Relaxed crystal structures

Li3TaO4 (P2/c), relaxed in r2SCAN:
{"group": "P2/c", "cell": {"a": 6.007, "b": 5.983, "c": 12.771, "beta": 103.52}, "sites": [["Li", "2e", 0, 0.109, 0.25], ["Li", "2e", 0, 0.6668, 0.25], ["Li", "2f", 0.5, 0.6199, 0.25], ["Li", "4g", 0.1249, 0.1253, 0.5828], ["Li", "4g", 0.1739, 0.3767, 0.0915], ["Li", "4g", 0.3248, 0.125, 0.9245], ["Ta", "2f", 0.5, 0.0903, 0.25], ["Ta", "4g", 0.3008, 0.3773, 0.4164], ["O", "4g", 0.0928, 0.386, 0.9119], ["O", "4g", 0.0964, 0.1393, 0.4207], ["O", "4g", 0.2595, 0.1136, 0.7451], ["O", "4g", 0.2711, 0.3612, 0.2583], ["O", "4g", 0.4291, 0.3878, 0.5746], ["O", "4g", 0.4352, 0.1413, 0.0919]]}

TaBO4 (I41/amd), relaxed in r2SCAN:
{"group": "I4_1/amd", "origin": 2, "cell": {"a": 6.223, "c": 5.482}, "sites": [["Ta", "4a", 0, 0.75, 0.125], ["B", "4b", 0, 0.25, 0.375], ["O", "16h", 0, 0.0715, 0.1997]]}

K2TaNbO6 (Amm2), relaxed in r2SCAN:
{"group": "Amm2", "cell": {"a": 7.961, "b": 5.676, "c": 5.688}, "sites": [["Nb", "2a", 0, 0, 0.012], ["Ta", "2b", 0.5, 0, 0.0015], ["K", "4c", 0.2502, 0, 0.4965], ["O", "4c", 0.2503, 0, 0.9821], ["O", "4d", 0, 0.2482, 0.2311], ["O", "4e", 0.5, 0.2486, 0.2344]]}

RbTaO3 (R3m), relaxed in r2SCAN:
{"group": "R3m", "cell": {"a": 5.721, "c": 7.02}, "sites": [["Rb", "3a", 0, 0, 0], ["Ta", "3a", 0, 0, 0.5105], ["O", "9b", 0.1684, 0.8316, 0.3238]]}

KNaTa2O6 (R3), relaxed in r2SCAN:
{"group": "R3", "cell": {"a": 5.611, "c": 13.758}, "sites": [["Na", "3a", 0, 0, 0.265], ["K", "3a", 0, 0, 0.7586], ["Ta", "3a", 0, 0, 0.0102], ["Ta", "3a", 0, 0, 0.5103], ["O", "9b", 0.491, 0.0003, 0.2559], ["O", "9b", 0.5057, 0.0017, 0.7552]]}

K4Ta3NbO12 (Amm2), relaxed in r2SCAN:
{"group": "Amm2", "cell": {"a": 15.941, "b": 5.659, "c": 5.666}, "sites": [["Nb", "2a", 0, 0, 0.0153], ["Ta", "4c", 0.2501, 0, 0.003], ["Ta", "2b", 0.5, 0, 0.0022], ["K", "4c", 0.1251, 0, 0.5001], ["K", "4c", 0.3751, 0, 0.4971], ["O", "4c", 0.1252, 0, 0.9882], ["O", "4c", 0.375, 0, 0.9893], ["O", "4d", 0, 0.249, 0.2363], ["O", "8f", 0.2501, 0.2493, 0.2398], ["O", "4e", 0.5, 0.2494, 0.2397]]}

AlTaO4 (Cmmm), relaxed in r2SCAN:
{"group": "Cmmm", "cell": {"a": 6.38, "b": 6.497, "c": 2.987}, "sites": [["Ta", "2a", 0, 0, 0], ["Al", "2c", 0.5, 0, 0.5], ["O", "4g", 0.3083, 0, 0], ["O", "4j", 0, 0.2013, 0.5]]}

K2SrTa2O7 (I4/mmm), relaxed in r2SCAN:
{"group": "I4/mmm", "cell": {"a": 3.979, "c": 21.774}, "sites": [["Sr", "2b", 0, 0, 0.5], ["K", "4e", 0, 0, 0.3068], ["Ta", "4e", 0, 0, 0.0967], ["O", "2a", 0, 0, 0], ["O", "8g", 0, 0.5, 0.0877], ["O", "4e", 0, 0, 0.1817]]}

Rb2SrTa2O7 (I4/mmm), relaxed in r2SCAN:
{"group": "I4/mmm", "cell": {"a": 3.999, "c": 22.572}, "sites": [["Sr", "2b", 0, 0, 0.5], ["Rb", "4e", 0, 0, 0.307], ["Ta", "4e", 0, 0, 0.0927], ["O", "2a", 0, 0, 0], ["O", "8g", 0, 0.5, 0.0843], ["O", "4e", 0, 0, 0.1749]]}

Rb4Sr2Ta3NbO14 (Amm2), relaxed in r2SCAN:
{"group": "Amm2", "cell": {"a": 5.66, "b": 5.66, "c": 22.549}, "sites": [["Nb", "2a", 0, 0, 0.0929], ["Ta", "2a", 0, 0, 0.9072], ["Ta", "2b", 0.5, 0, 0.5928], ["Ta", "2b", 0.5, 0, 0.4072], ["Sr", "2b", 0.5, 0, 0.0001], ["Sr", "2a", 0, 0, 0.5001], ["Rb", "2a", 0, 0, 0.3075], ["Rb", "2a", 0, 0, 0.6927], ["Rb", "2b", 0.5, 0, 0.8072], ["Rb", "2b", 0.5, 0, 0.1927], ["O", "2a", 0, 0, 0.9997], ["O", "2b", 0.5, 0, 0.5], ["O", "2a", 0, 0, 0.1745], ["O", "2a", 0, 0, 0.8249], ["O", "2b", 0.5, 0, 0.6751], ["O", "2b", 0.5, 0, 0.325], ["O", "8f", 0.2504, 0.2504, 0.0844], ["O", "8f", 0.25, 0.2501, 0.9155]]}

Rb2BaTa2O7 (I4/mmm), relaxed in r2SCAN:
{"group": "I4/mmm", "cell": {"a": 4.031, "c": 22.737}, "sites": [["Ba", "2b", 0, 0, 0.5], ["Rb", "4e", 0, 0, 0.3069], ["Ta", "4e", 0, 0, 0.095], ["O", "2a", 0, 0, 0], ["O", "8g", 0, 0.5, 0.0881], ["O", "4e", 0, 0, 0.1761]]}
